Relaxed surfaces of Po6Nd2CdFr2Mg (P3m1)

Miller indices refer to the conventional cell with roughly a = 4.7 Å, c = 26.1 Å. A slab's termination, or an adsorbate's site, needn't be the most stable one. Unless it was free, the lattice is the bulk crystal's, which may come from another functional.

A (0001) slab (2 Cd, 4 Fr, 2 Mg, 4 Nd and 12 Po atoms), relaxed in r2SCAN+rVV10 with the first 16 atoms held:
24
Lattice="4.7029 0 0 0 8.1456 0 0 0 43.0687" pbc="T T F"
Nd 0 0 12.97
Nd 2.351 4.073 12.97
Po 2.351 1.358 14.731
Po 0 5.43 14.731
Cd 2.351 1.358 17.618
Cd 0 5.43 17.618
Po 0 2.715 18.702
Po 2.351 6.788 18.702
Fr 0 0 21.554
Fr 2.351 4.073 21.554
Po 0 2.715 24.348
Po 2.351 6.788 24.348
Nd 2.351 1.358 26.172
Nd 0 5.43 26.172
Po 0 0 27.941
Po 2.351 4.073 27.941
Fr 2.351 1.325 8.696
Po 0 2.753 11.14
Po 2.351 6.749 11.15
Mg 0 0.08 30.779
Mg 2.351 3.988 30.802
Po 2.351 6.8 31.717
Po 0 2.696 31.95
Fr 0 5.579 34.306

A (11-20) slab (5 Cd, 10 Fr, 5 Mg, 10 Nd and 30 Po atoms), relaxed in r2SCAN+rVV10:
60
Lattice="8.1456 0 0 0 26.3687 0 0 0 26.1058" pbc="T T F"
Fr 0.234 10.425 7.856
Fr 5.175 23.596 7.887
Po 5.408 3.358 8.029
Po 2.773 7.385 8.14
Po 8.095 16.623 8.125
Po 2.47 0.185 8.237
Po 2.923 13.383 8.225
Po 2.679 20.587 8.283
Nd 0.024 1.992 8.818
Nd 5.387 15.158 8.815
Cd 5.092 5.991 9.034
Mg 0.4 19.214 9.124
Fr 4.036 10.37 10.501
Nd 4.007 1.815 10.579
Cd 1.518 6.712 10.601
Po 6.875 7.617 10.628
Nd 1.381 14.985 10.585
Fr 1.353 23.577 10.561
Po 6.848 13.111 10.686
Mg 3.969 19.799 10.652
Po 6.708 20.76 10.673
Po 6.701 26.33 10.698
Po 1.403 3.745 10.933
Po 4.002 16.894 10.947
Po 2.703 0.041 13.053
Nd 8.088 1.785 13.053
Po 5.359 3.59 13.053
Cd 5.613 6.501 13.053
Po 2.862 7.586 13.053
Fr 0.071 10.331 13.053
Po 2.705 13.198 13.053
Nd 5.474 14.92 13.053
Po 0.033 16.776 13.053
Mg 8.002 19.677 13.053
Po 2.596 20.694 13.053
Fr 5.335 23.541 13.053
Po 1.403 3.745 15.173
Po 4.002 16.894 15.158
Po 6.848 13.111 15.42
Po 6.708 20.76 15.433
Po 6.701 26.33 15.408
Nd 4.007 1.815 15.526
Cd 1.518 6.712 15.505
Po 6.875 7.617 15.478
Nd 1.381 14.985 15.521
Mg 3.969 19.799 15.454
Fr 1.353 23.577 15.544
Fr 4.036 10.37 15.605
Mg 0.4 19.214 16.982
Cd 5.092 5.991 17.072
Nd 0.024 1.992 17.288
Nd 5.387 15.158 17.291
Po 2.679 20.587 17.823
Po 2.47 0.185 17.869
Po 2.923 13.383 17.881
Po 2.773 7.385 17.966
Po 8.095 16.623 17.981
Po 5.408 3.358 18.077
Fr 0.234 10.425 18.25
Fr 5.175 23.596 18.219

A (0001) slab (1 Cd, 2 Fr, 1 Mg, 2 Nd and 6 Po atoms), relaxed in r2SCAN+rVV10 with the first 6 atoms held:
12
Lattice="4.7029 0 0 -2.3514 4.0728 0 0 0 40.2746" pbc="T T F"
Mg 0 0 14.796
Po 0 2.715 15.835
Fr 2.351 1.358 18.721
Po 0 2.715 21.516
Nd 0 0 23.34
Po 2.351 1.358 25.102
Po 0 2.715 8.369
Nd 2.351 1.358 10.106
Po 0 0 11.97
Cd 2.351 1.358 27.96
Po 0 2.715 29.096
Fr 0 0 31.848

A (10-10) slab (3 Cd, 6 Fr, 3 Mg, 6 Nd and 18 Po atoms), relaxed in r2SCAN+rVV10 with the first 16 atoms held:
36
Lattice="4.7029 0 0 0 26.3687 0 0 0 31.6336" pbc="T T F"
Po 0 0.018 13.78
Po 0 7.575 13.78
Po 0 13.22 13.78
Po 0 20.705 13.78
Po 2.351 3.603 15.138
Cd 2.351 6.49 15.138
Nd 2.351 15.044 15.138
Fr 2.351 23.591 15.138
Nd 0 1.842 16.496
Fr 0 10.426 16.496
Po 0 16.813 16.496
Mg 0 19.667 16.496
Po 2.351 0.018 17.853
Po 2.351 7.575 17.853
Po 2.351 13.22 17.853
Po 2.351 20.705 17.853
Fr 0 10.209 8.159
Po 2.351 7.516 9.607
Po 2.351 13.213 9.56
Po 0 3.489 10.995
Cd 0 6.448 10.96
Nd 0 14.692 11.075
Po 2.351 16.687 12.211
Fr 2.351 10.29 12.337
Nd 2.351 2.006 12.482
Mg 2.351 19.181 13.428
Cd 0 6.016 18.285
Nd 0 15.196 19.15
Fr 0 23.48 19.257
Po 0 3.458 19.445
Nd 2.351 1.47 20.57
Po 2.351 16.679 20.629
Mg 2.351 19.611 20.655
Po 0 20.686 21.934
Po 0 26.362 22.077
Fr 2.351 23.324 23.467

A (11-21) slab (5 Cd, 10 Fr, 5 Mg, 10 Nd and 30 Po atoms), relaxed in r2SCAN+rVV10 with the first 22 atoms held:
60
Lattice="8.1456 0 0 4.0728 26.4733 0 0 0 28.1625" pbc="T T F"
Nd 8.146 1.417 12.024
Po 5.43 3.171 12.18
Cd 5.43 6.047 12.437
Po 2.715 7.127 12.533
Fr 8.146 9.967 12.786
Po 2.715 12.75 13.034
Nd 5.43 14.567 13.196
Po 8.146 16.329 13.353
Mg 8.146 19.171 13.607
Po 10.861 20.206 13.699
Fr 5.43 23.08 13.955
Po 10.861 25.865 14.204
Nd 4.073 1.208 14.366
Po 1.358 2.962 14.522
Cd 1.358 5.838 14.779
Po 6.788 6.918 14.875
Fr 4.073 9.758 15.128
Po 6.788 12.541 15.376
Nd 9.503 14.358 15.538
Po 4.073 16.12 15.696
Mg 4.073 18.962 15.949
Po 6.788 19.997 16.041
Po 2.922 13.477 8.238
Po 8.105 16.65 8.442
Fr 5.271 23.513 8.765
Po 10.903 20.56 8.923
Nd 5.385 15.133 9.013
Po 10.738 26.39 9.475
Po 1.366 3.145 9.591
Mg 8.624 19.115 9.642
Fr 3.998 10.142 9.885
Nd 4.084 1.536 10.017
Po 6.754 7.209 10.179
Po 6.773 12.941 10.749
Nd 9.509 14.732 10.674
Cd 0.912 5.683 10.782
Mg 4.059 19.553 11.199
Po 3.936 16.662 11.307
Po 6.798 20.488 11.366
Fr 9.574 23.259 11.476
Po 6.744 25.987 11.906
Fr 9.537 22.807 16.439
Po 5.535 2.971 16.644
Po 6.742 25.632 16.552
Nd 8.102 0.957 16.808
Cd 5.553 5.897 17.298
Po 2.725 6.711 17.255
Mg 8.604 18.31 17.48
Fr 8.149 9.55 17.587
Nd 5.43 14.187 17.596
Po 2.989 12.267 17.964
Po 8.179 15.621 18.27
Po 10.909 19.607 18.384
Nd 4.12 1.031 18.586
Cd 0.955 5.008 18.769
Fr 5.186 22.598 19.033
Po 10.62 25.63 19.011
Po 1.334 2.307 19.504
Po 6.851 6.469 19.789
Fr 3.838 8.943 20.211
